Relaxed surfaces of Pd2Au7 (P-31m)

Miller indices refer to the conventional cell with roughly a = 5.0 Å, c = 7.1 Å. A slab's termination, or an adsorbate's site, needn't be the most stable one. Unless it was free, the lattice is the bulk crystal's, which may come from another functional.

A (0001) slab (14 Au and 4 Pd atoms), relaxed in r2SCAN:
18
Lattice="5.0016 0 0 -2.5008 4.3315 0 0 0 25.9243" pbc="T T F"
Au 3.314 0 7.128
Au 0.844 1.461 7.128
Au -1.657 2.87 7.128
Au 0 0 9.456
Pd 2.501 1.444 9.46
Pd 0 2.888 9.46
Au 1.679 0 11.767
Au -0.84 1.454 11.767
Au 1.661 2.877 11.767
Au 3.322 0 14.158
Au 0.84 1.454 14.158
Au -1.661 2.877 14.158
Au 0 0 16.468
Pd 2.501 1.444 16.464
Pd 0 2.888 16.464
Au 1.687 0 18.796
Au -0.844 1.461 18.796
Au 1.657 2.87 18.796

A (0001) slab with OH added as an adsorbate (42 Au, 1 H, 1 O and 12 Pd atoms), relaxed in r2SCAN with the first 27 atoms held:
56
Lattice="0 8.6629 0 -7.5023 4.3315 0 0 0 25.9243" pbc="T T F"
Au -1.657 2.87 5.878
Au -4.188 4.331 5.878
Au -6.659 5.793 5.878
Au -1.657 5.793 5.878
Au -4.158 7.202 5.878
Au -6.689 8.663 5.878
Au -1.687 8.663 5.878
Au -4.158 10.124 5.878
Au -6.659 11.533 5.878
Au 0 0 8.206
Pd -2.501 1.444 8.21
Pd -5.002 2.888 8.21
Pd 0 2.888 8.21
Au -2.501 4.331 8.206
Pd -5.002 5.775 8.21
Pd 0 5.775 8.21
Pd -2.501 7.219 8.21
Au -5.002 8.663 8.206
Au -0.84 1.454 10.517
Au -3.34 2.877 10.517
Au -5.823 4.331 10.517
Au -0.822 4.331 10.517
Au -3.34 5.786 10.517
Au -5.841 7.209 10.517
Au -0.84 7.209 10.517
Au -3.322 8.663 10.517
Au -5.841 10.117 10.517
Au -1.661 2.878 12.905
Au -4.183 4.331 12.911
Au -6.662 5.782 12.917
Au -1.659 5.789 12.911
Au -4.154 7.196 12.926
Au -6.68 8.666 12.899
Au -1.676 8.661 12.917
Au -4.164 10.118 12.899
Au -6.666 11.546 12.914
Pd -5.019 2.902 15.232
Au -2.505 4.339 15.206
Pd -0.003 5.798 15.232
Pd -7.496 7.229 15.208
Au -4.996 8.653 15.186
Pd -2.512 10.107 15.208
Au 0 0 15.26
Pd -5.019 5.751 15.258
Pd -2.47 7.223 15.258
Au -0.889 1.54 17.517
Au -3.361 2.897 17.539
Au -0.827 4.359 17.539
Au -3.354 5.81 17.544
Au -5.817 10.076 17.501
Au -5.771 4.436 17.634
Au -0.955 7.216 17.634
Au -5.863 7.251 17.563
Au -3.347 8.704 17.563
O -7.002 12.129 19.244
H -7.401 12.82 19.788

A (0001) slab with OH added as an adsorbate (42 Au, 1 H, 1 O and 12 Pd atoms), relaxed in r2SCAN with the first 27 atoms held:
56
Lattice="0 8.6629 0 -7.5023 4.3315 0 0 0 25.9243" pbc="T T F"
Au -1.657 2.87 5.878
Au -4.188 4.331 5.878
Au -6.659 5.793 5.878
Au -1.657 5.793 5.878
Au -4.158 7.202 5.878
Au -6.689 8.663 5.878
Au -1.687 8.663 5.878
Au -4.158 10.124 5.878
Au -6.659 11.533 5.878
Au 0 0 8.206
Pd -2.501 1.444 8.21
Pd -5.002 2.888 8.21
Pd 0 2.888 8.21
Au -2.501 4.331 8.206
Pd -5.002 5.775 8.21
Pd 0 5.775 8.21
Pd -2.501 7.219 8.21
Au -5.002 8.663 8.206
Au -0.84 1.454 10.517
Au -3.34 2.877 10.517
Au -5.823 4.331 10.517
Au -0.822 4.331 10.517
Au -3.34 5.786 10.517
Au -5.841 7.209 10.517
Au -0.84 7.209 10.517
Au -3.322 8.663 10.517
Au -5.841 10.117 10.517
Au -1.67 2.883 12.908
Au -4.182 4.331 12.915
Au -6.666 5.784 12.904
Au -1.67 5.78 12.908
Au -4.164 7.205 12.905
Au -6.684 8.663 12.902
Au -1.683 8.663 12.928
Au -4.164 10.121 12.905
Au -6.666 11.542 12.904
Au -0.001 0 15.211
Pd -2.516 1.461 15.229
Pd -5.004 2.899 15.241
Pd -0.016 2.883 15.204
Pd -5.004 5.764 15.241
Pd -0.016 5.78 15.204
Pd -2.516 7.202 15.229
Au -5.001 8.663 15.191
Au -2.532 4.331 15.253
Au -0.806 4.331 17.527
Au -5.86 7.224 17.517
Au -3.328 8.663 17.548
Au -5.86 10.102 17.517
Au -0.845 1.469 17.556
Au -3.281 2.735 17.587
Au -6.003 4.331 17.557
Au -3.281 5.928 17.587
Au -0.845 7.194 17.556
O -4.17 4.331 18.956
H -4.155 4.331 19.92

A (0001) slab with OH added as an adsorbate (42 Au, 1 H, 1 O and 12 Pd atoms), relaxed in r2SCAN with the first 27 atoms held:
56
Lattice="0 8.6629 0 -7.5023 4.3315 0 0 0 25.9243" pbc="T T F"
Au -1.657 2.87 5.878
Au -4.188 4.331 5.878
Au -6.659 5.793 5.878
Au -1.657 5.793 5.878
Au -4.158 7.202 5.878
Au -6.689 8.663 5.878
Au -1.687 8.663 5.878
Au -4.158 10.124 5.878
Au -6.659 11.533 5.878
Au 0 0 8.206
Pd -2.501 1.444 8.21
Pd -5.002 2.888 8.21
Pd 0 2.888 8.21
Au -2.501 4.331 8.206
Pd -5.002 5.775 8.21
Pd 0 5.775 8.21
Pd -2.501 7.219 8.21
Au -5.002 8.663 8.206
Au -0.84 1.454 10.517
Au -3.34 2.877 10.517
Au -5.823 4.331 10.517
Au -0.822 4.331 10.517
Au -3.34 5.786 10.517
Au -5.841 7.209 10.517
Au -0.84 7.209 10.517
Au -3.322 8.663 10.517
Au -5.841 10.117 10.517
Au -1.66 2.875 12.904
Au -4.183 4.331 12.904
Au -6.668 5.777 12.922
Au -1.66 5.788 12.904
Au -4.16 7.205 12.906
Au -6.685 8.663 12.906
Au -1.669 8.663 12.922
Au -4.16 10.121 12.906
Au -6.668 11.549 12.922
Pd -2.486 1.441 15.228
Pd -5.011 2.899 15.228
Pd -0.005 2.874 15.228
Au -2.501 4.331 15.2
Pd -5.011 5.764 15.228
Pd -0.005 5.789 15.228
Pd -2.486 7.222 15.228
Au -5.002 8.663 15.185
Au 0 0 15.304
Au -3.344 2.87 17.539
Au -0.813 4.331 17.539
Au -3.344 5.793 17.539
Au -5.831 7.225 17.54
Au -3.342 8.663 17.54
Au -5.831 10.1 17.54
Au -0.908 1.572 17.609
Au -5.687 4.331 17.609
Au -0.908 7.091 17.609
O 0 0 19.049
H 0 0 20.013

A (0001) slab with OH added as an adsorbate (42 Au, 1 H, 1 O and 12 Pd atoms), relaxed in r2SCAN with the first 27 atoms held:
56
Lattice="0 8.6629 0 -7.5023 4.3315 0 0 0 25.9243" pbc="T T F"
Au -1.657 2.87 5.878
Au -4.188 4.331 5.878
Au -6.659 5.793 5.878
Au -1.657 5.793 5.878
Au -4.158 7.202 5.878
Au -6.689 8.663 5.878
Au -1.687 8.663 5.878
Au -4.158 10.124 5.878
Au -6.659 11.533 5.878
Au 0 0 8.206
Pd -2.501 1.444 8.21
Pd -5.002 2.888 8.21
Pd 0 2.888 8.21
Au -2.501 4.331 8.206
Pd -5.002 5.775 8.21
Pd 0 5.775 8.21
Pd -2.501 7.219 8.21
Au -5.002 8.663 8.206
Au -0.84 1.454 10.517
Au -3.34 2.877 10.517
Au -5.823 4.331 10.517
Au -0.822 4.331 10.517
Au -3.34 5.786 10.517
Au -5.841 7.209 10.517
Au -0.84 7.209 10.517
Au -3.322 8.663 10.517
Au -5.841 10.117 10.517
Au -1.665 2.881 12.908
Au -4.184 4.332 12.911
Au -6.668 5.785 12.913
Au -1.665 5.785 12.908
Au -4.162 7.207 12.909
Au -6.681 8.665 12.905
Au -1.67 8.664 12.924
Au -4.162 10.119 12.907
Au -6.668 11.544 12.912
Pd -2.504 1.446 15.222
Pd -5.015 2.9 15.234
Pd -0.006 2.888 15.221
Au -2.516 4.335 15.216
Pd -5.02 5.761 15.239
Pd -0.005 5.783 15.221
Pd -2.504 7.223 15.22
Au -5.001 8.663 15.201
Au -7.483 4.335 15.253
Au -3.346 2.864 17.545
Au -3.344 5.815 17.545
Au -5.859 7.238 17.543
Au -5.859 10.098 17.532
Au -0.874 1.486 17.559
Au -0.837 4.338 17.555
Au -5.841 4.356 17.612
Au -0.874 7.19 17.555
Au -3.329 8.671 17.561
O -5.787 4.091 19.66
H -5.649 4.961 20.054

A (0001) slab with O2H added as an adsorbate (42 Au, 1 H, 2 O and 12 Pd atoms), relaxed in r2SCAN with the first 27 atoms held:
57
Lattice="0 8.6629 0 -7.5023 4.3315 0 0 0 25.9243" pbc="T T F"
Au -1.657 2.87 5.878
Au -4.188 4.331 5.878
Au -6.659 5.793 5.878
Au -1.657 5.793 5.878
Au -4.158 7.202 5.878
Au -6.689 8.663 5.878
Au -1.687 8.663 5.878
Au -4.158 10.124 5.878
Au -6.659 11.533 5.878
Au 0 0 8.206
Pd -2.501 1.444 8.21
Pd -5.002 2.888 8.21
Pd 0 2.888 8.21
Au -2.501 4.331 8.206
Pd -5.002 5.775 8.21
Pd 0 5.775 8.21
Pd -2.501 7.219 8.21
Au -5.002 8.663 8.206
Au -0.84 1.454 10.517
Au -3.34 2.877 10.517
Au -5.823 4.331 10.517
Au -0.822 4.331 10.517
Au -3.34 5.786 10.517
Au -5.841 7.209 10.517
Au -0.84 7.209 10.517
Au -3.322 8.663 10.517
Au -5.841 10.117 10.517
Au -1.659 2.875 12.909
Au -4.184 4.333 12.91
Au -6.665 5.783 12.913
Au -1.662 5.786 12.906
Au -4.164 7.208 12.901
Au -6.68 8.662 12.901
Au -1.677 8.665 12.914
Au -4.158 10.126 12.929
Au -6.663 11.544 12.913
Pd -2.476 1.446 15.249
Au -7.501 4.332 15.244
Au -2.505 4.327 15.203
Pd -5.017 5.772 15.237
Pd -7.501 7.208 15.233
Pd -2.511 7.224 15.211
Au -4.998 8.67 15.198
Pd -7.495 10.102 15.21
Pd -5.014 2.912 15.25
Au -0.831 4.321 17.539
Au -3.35 5.773 17.536
Au -0.879 7.144 17.524
Au -5.802 7.287 17.519
Au -0.925 1.449 17.592
Au -3.348 2.868 17.552
Au -5.787 4.254 17.599
Au -3.324 8.644 17.559
Au -5.86 10.109 17.56
O -7.047 5.155 19.329
O -6.29 6.287 19.843
H -6.98 6.772 20.32

A (0001) slab with O2H added as an adsorbate (42 Au, 1 H, 2 O and 12 Pd atoms), relaxed in r2SCAN with the first 27 atoms held:
57
Lattice="0 8.6629 0 -7.5023 4.3315 0 0 0 25.9243" pbc="T T F"
Au -1.657 2.87 5.878
Au -4.188 4.331 5.878
Au -6.659 5.793 5.878
Au -1.657 5.793 5.878
Au -4.158 7.202 5.878
Au -6.689 8.663 5.878
Au -1.687 8.663 5.878
Au -4.158 10.124 5.878
Au -6.659 11.533 5.878
Au 0 0 8.206
Pd -2.501 1.444 8.21
Pd -5.002 2.888 8.21
Pd 0 2.888 8.21
Au -2.501 4.331 8.206
Pd -5.002 5.775 8.21
Pd 0 5.775 8.21
Pd -2.501 7.219 8.21
Au -5.002 8.663 8.206
Au -0.84 1.454 10.517
Au -3.34 2.877 10.517
Au -5.823 4.331 10.517
Au -0.822 4.331 10.517
Au -3.34 5.786 10.517
Au -5.841 7.209 10.517
Au -0.84 7.209 10.517
Au -3.322 8.663 10.517
Au -5.841 10.117 10.517
Au -1.664 2.881 12.909
Au -4.178 4.329 12.915
Au -6.668 5.786 12.904
Au -1.664 5.779 12.913
Au -4.165 7.21 12.907
Au -6.681 8.661 12.907
Au -1.68 8.662 12.902
Au -4.164 10.118 12.914
Au -6.658 11.534 12.918
Pd -2.506 1.452 15.227
Pd -0.014 2.894 15.228
Au -2.506 4.325 15.239
Pd -5.011 5.771 15.213
Pd -0.003 5.771 15.227
Pd -2.498 7.221 15.208
Au -5.007 8.667 15.214
Au -7.501 12.988 15.199
Pd -4.971 2.887 15.26
Au -0.834 1.436 17.526
Au -3.373 5.833 17.526
Au -3.331 8.654 17.535
Au -3.406 2.872 17.596
Au -5.851 4.353 17.556
Au -0.792 4.368 17.554
Au -5.858 7.209 17.552
Au -0.861 7.219 17.555
Au -5.869 10.122 17.556
O -2.773 2.857 19.645
O -1.729 3.811 19.869
H -2.223 4.589 20.172
